Relaxed surfaces of NiB (Cmcm)

Miller indices refer to the conventional cell with roughly a = 2.9 Å, b = 7.3 Å, c = 3.0 Å. A slab's termination, or an adsorbate's site, needn't be the most stable one. Unless it was free, the lattice is the bulk crystal's, which may come from another functional.

A (111) slab (8 B and 8 Ni atoms), relaxed in r2SCAN:
16
Lattice="3.9341 0 0 -1.0816 4.0156 0 0 0 20.7072" pbc="T T F"
B -0.077 3.801 7.058
Ni 0.95 1.865 7.238
Ni 2.922 0.243 7.533
B 2.896 2.415 7.533
B -0.114 1.585 8.926
Ni -0.099 3.722 9.168
Ni 1.864 2.11 9.596
B 2.929 0.236 9.705
B 2.776 3.42 11.002
Ni -0.093 1.546 11.111
Ni 0.788 3.95 11.539
B 1.885 2.071 11.781
B 2.809 1.241 13.175
Ni 2.783 3.413 13.174
Ni 0.821 1.791 13.469
B 0.767 3.87 13.65

A (111) slab with H added as an adsorbate (24 B, 1 H and 24 Ni atoms), relaxed in r2SCAN with the first 24 atoms held:
49
Lattice="-5.0157 4.0156 0 -6.7867 -4.0156 0 0 0 20.7072" pbc="T T F"
B -10.798 -0.214 5.808
B -6.864 -0.214 5.808
B -2.93 -0.214 5.808
Ni -5.837 -2.151 5.988
Ni -6.919 1.865 5.988
Ni -2.985 1.865 5.988
B -7.825 -1.601 6.283
B -3.891 -1.601 6.283
Ni -8.88 0.243 6.283
Ni -4.946 0.243 6.283
Ni -1.012 0.243 6.283
B -4.972 2.415 6.283
B -6.901 -2.431 7.676
B -7.982 1.585 7.676
B -4.048 1.585 7.676
Ni -10.82 -0.294 7.918
Ni -6.886 -0.294 7.918
Ni -2.951 -0.294 7.918
Ni -8.857 -1.906 8.346
Ni -4.923 -1.906 8.346
Ni -6.004 2.11 8.346
B -8.873 0.236 8.455
B -4.939 0.236 8.455
B -1.005 0.236 8.455
B -7.941 -0.608 9.743
B -5.09 3.414 9.748
B -3.997 -0.601 9.758
Ni -6.885 -2.484 9.858
Ni -7.967 1.545 9.872
Ni -4.023 1.534 9.859
Ni -9.918 -0.077 10.259
Ni -6.006 -0.07 10.258
Ni -2.056 -0.101 10.341
B -8.83 -1.956 10.527
B -4.921 -1.957 10.519
B -5.985 2.061 10.522
B -7.934 -2.783 11.924
Ni -7.948 -0.603 11.913
Ni -4.056 -0.596 11.885
B -9.017 1.23 11.886
B -5.063 1.248 11.912
Ni -5.046 3.417 11.862
Ni -5.981 -2.216 12.208
Ni -7.068 1.778 12.216
Ni -3.129 1.812 12.209
B -9.959 -0.139 12.394
B -6.046 -0.129 12.39
B -2.081 -0.103 12.489
H -2.15 -0.906 13.46

A (111) slab with CO added as an adsorbate (24 B, 1 C, 24 Ni and 1 O atoms), relaxed in r2SCAN with the first 24 atoms held:
50
Lattice="-5.0157 4.0156 0 -6.7867 -4.0156 0 0 0 20.7072" pbc="T T F"
B -10.798 -0.214 5.808
B -6.864 -0.214 5.808
B -2.93 -0.214 5.808
Ni -5.837 -2.151 5.988
Ni -6.919 1.865 5.988
Ni -2.985 1.865 5.988
B -7.825 -1.601 6.283
B -3.891 -1.601 6.283
Ni -8.88 0.243 6.283
Ni -4.946 0.243 6.283
Ni -1.012 0.243 6.283
B -4.972 2.415 6.283
B -6.901 -2.431 7.676
B -7.982 1.585 7.676
B -4.048 1.585 7.676
Ni -10.82 -0.294 7.918
Ni -6.886 -0.294 7.918
Ni -2.951 -0.294 7.918
Ni -8.857 -1.906 8.346
Ni -4.923 -1.906 8.346
Ni -6.004 2.11 8.346
B -8.873 0.236 8.455
B -4.939 0.236 8.455
B -1.005 0.236 8.455
B -7.937 -0.605 9.744
B -5.091 3.417 9.745
B -4.002 -0.598 9.756
Ni -6.883 -2.48 9.863
Ni -7.964 1.543 9.853
Ni -4.024 1.539 9.851
Ni -9.92 -0.074 10.266
Ni -5.998 -0.061 10.271
Ni -2.052 -0.095 10.357
B -8.836 -1.954 10.52
B -4.914 -1.95 10.522
B -5.984 2.063 10.518
B -7.93 -2.762 11.919
Ni -7.946 -0.602 11.906
Ni -4.053 -0.599 11.9
B -9.019 1.233 11.893
B -5.061 1.245 11.94
Ni -5.052 3.407 11.869
Ni -5.982 -2.216 12.212
Ni -7.062 1.756 12.207
Ni -3.137 1.834 12.204
B -9.962 -0.14 12.399
B -6.038 -0.14 12.397
B -2.084 -0.049 12.584
C -2.012 -0.72 13.904
O -1.984 -1.12 14.988

A (111) slab (24 B and 24 Ni atoms), relaxed in HSE06+D4 with the first 24 atoms held:
48
Lattice="-5.0157 4.0156 0 -6.7867 -4.0156 0 0 0 20.7072" pbc="T T F"
B -10.798 -0.214 5.808
B -6.864 -0.214 5.808
B -2.93 -0.214 5.808
Ni -5.837 -2.151 5.988
Ni -6.919 1.865 5.988
Ni -2.985 1.865 5.988
B -7.825 -1.601 6.283
B -3.891 -1.601 6.283
Ni -8.88 0.243 6.283
Ni -4.946 0.243 6.283
Ni -1.012 0.243 6.283
B -4.972 2.415 6.283
B -6.901 -2.431 7.676
B -7.982 1.585 7.676
B -4.048 1.585 7.676
Ni -10.82 -0.294 7.918
Ni -6.886 -0.294 7.918
Ni -2.951 -0.294 7.918
Ni -8.857 -1.906 8.346
Ni -4.923 -1.906 8.346
Ni -6.004 2.11 8.346
B -8.873 0.236 8.455
B -4.939 0.236 8.455
B -1.005 0.236 8.455
B -7.937 -0.605 9.717
B -4.003 -0.605 9.717
B -5.085 3.411 9.717
Ni -6.858 -2.481 9.825
Ni -7.939 1.534 9.825
Ni -4.005 1.534 9.825
Ni -9.925 -0.086 10.241
Ni -5.991 -0.086 10.241
Ni -2.057 -0.086 10.241
B -8.806 -1.96 10.496
B -4.872 -1.96 10.496
B -5.953 2.056 10.496
B -7.848 -2.825 11.816
B -8.93 1.191 11.816
B -4.995 1.191 11.816
Ni -7.883 -0.645 11.872
Ni -3.949 -0.645 11.872
Ni -5.03 3.371 11.872
Ni -5.907 -2.285 12.168
Ni -6.989 1.73 12.168
Ni -3.055 1.73 12.168
B -9.888 -0.204 12.306
B -5.954 -0.204 12.306
B -2.02 -0.204 12.306

A (111) slab with H added as an adsorbate (24 B, 1 H and 24 Ni atoms), relaxed in HSE06+D4 with the first 24 atoms held:
49
Lattice="-5.0157 4.0156 0 -6.7867 -4.0156 0 0 0 20.7072" pbc="T T F"
B -10.798 -0.214 5.808
B -6.864 -0.214 5.808
B -2.93 -0.214 5.808
Ni -5.837 -2.151 5.988
Ni -6.919 1.865 5.988
Ni -2.985 1.865 5.988
B -7.825 -1.601 6.283
B -3.891 -1.601 6.283
Ni -8.88 0.243 6.283
Ni -4.946 0.243 6.283
Ni -1.012 0.243 6.283
B -4.972 2.415 6.283
B -6.901 -2.431 7.676
B -7.982 1.585 7.676
B -4.048 1.585 7.676
Ni -10.82 -0.294 7.918
Ni -6.886 -0.294 7.918
Ni -2.951 -0.294 7.918
Ni -8.857 -1.906 8.346
Ni -4.923 -1.906 8.346
Ni -6.004 2.11 8.346
B -8.873 0.236 8.455
B -4.939 0.236 8.455
B -1.005 0.236 8.455
B -7.943 -0.611 9.713
B -3.984 -0.607 9.734
B -5.082 3.407 9.715
Ni -6.868 -2.487 9.825
Ni -7.949 1.542 9.829
Ni -4.009 1.513 9.838
Ni -9.928 -0.091 10.218
Ni -6.003 -0.073 10.21
Ni -2.047 -0.106 10.269
B -8.805 -1.968 10.49
B -4.881 -1.966 10.498
B -5.96 2.049 10.485
B -7.865 -2.819 11.816
B -8.954 1.164 11.781
B -4.998 1.193 11.784
Ni -5.017 3.37 11.842
Ni -3.96 -0.68 11.908
Ni -7.888 -0.645 11.86
Ni -3.077 1.767 12.147
Ni -5.924 -2.278 12.158
Ni -6.989 1.674 12.153
B -9.899 -0.201 12.3
B -5.976 -0.196 12.298
B -1.984 -0.155 12.341
H -2.705 -0.732 13.224

A (111) slab with CO added as an adsorbate (24 B, 1 C, 24 Ni and 1 O atoms), relaxed in HSE06+D4 with the first 24 atoms held:
50
Lattice="-5.0157 4.0156 0 -6.7867 -4.0156 0 0 0 20.7072" pbc="T T F"
B -10.798 -0.214 5.808
B -6.864 -0.214 5.808
B -2.93 -0.214 5.808
Ni -5.837 -2.151 5.988
Ni -6.919 1.865 5.988
Ni -2.985 1.865 5.988
B -7.825 -1.601 6.283
B -3.891 -1.601 6.283
Ni -8.88 0.243 6.283
Ni -4.946 0.243 6.283
Ni -1.012 0.243 6.283
B -4.972 2.415 6.283
B -6.901 -2.431 7.676
B -7.982 1.585 7.676
B -4.048 1.585 7.676
Ni -10.82 -0.294 7.918
Ni -6.886 -0.294 7.918
Ni -2.951 -0.294 7.918
Ni -8.857 -1.906 8.346
Ni -4.923 -1.906 8.346
Ni -6.004 2.11 8.346
B -8.873 0.236 8.455
B -4.939 0.236 8.455
B -1.005 0.236 8.455
B -7.927 -0.613 9.706
B -3.998 -0.609 9.722
B -5.077 3.412 9.711
Ni -6.865 -2.486 9.834
Ni -7.945 1.534 9.815
Ni -4.003 1.531 9.815
Ni -9.91 -0.09 10.217
Ni -5.995 -0.074 10.225
Ni -2.035 -0.118 10.308
B -8.81 -1.966 10.478
B -4.882 -1.96 10.501
B -5.954 2.05 10.471
B -7.864 -2.807 11.8
B -8.964 1.181 11.791
B -4.997 1.203 11.822
Ni -4.993 3.361 11.82
Ni -7.896 -0.641 11.854
Ni -4.009 -0.629 11.864
Ni -7.003 1.689 12.133
Ni -5.933 -2.274 12.17
Ni -3.083 1.776 12.151
B -9.9 -0.198 12.311
B -5.984 -0.193 12.302
B -1.999 -0.096 12.466
C -2.007 -0.656 13.837
O -2.028 -1.012 14.924
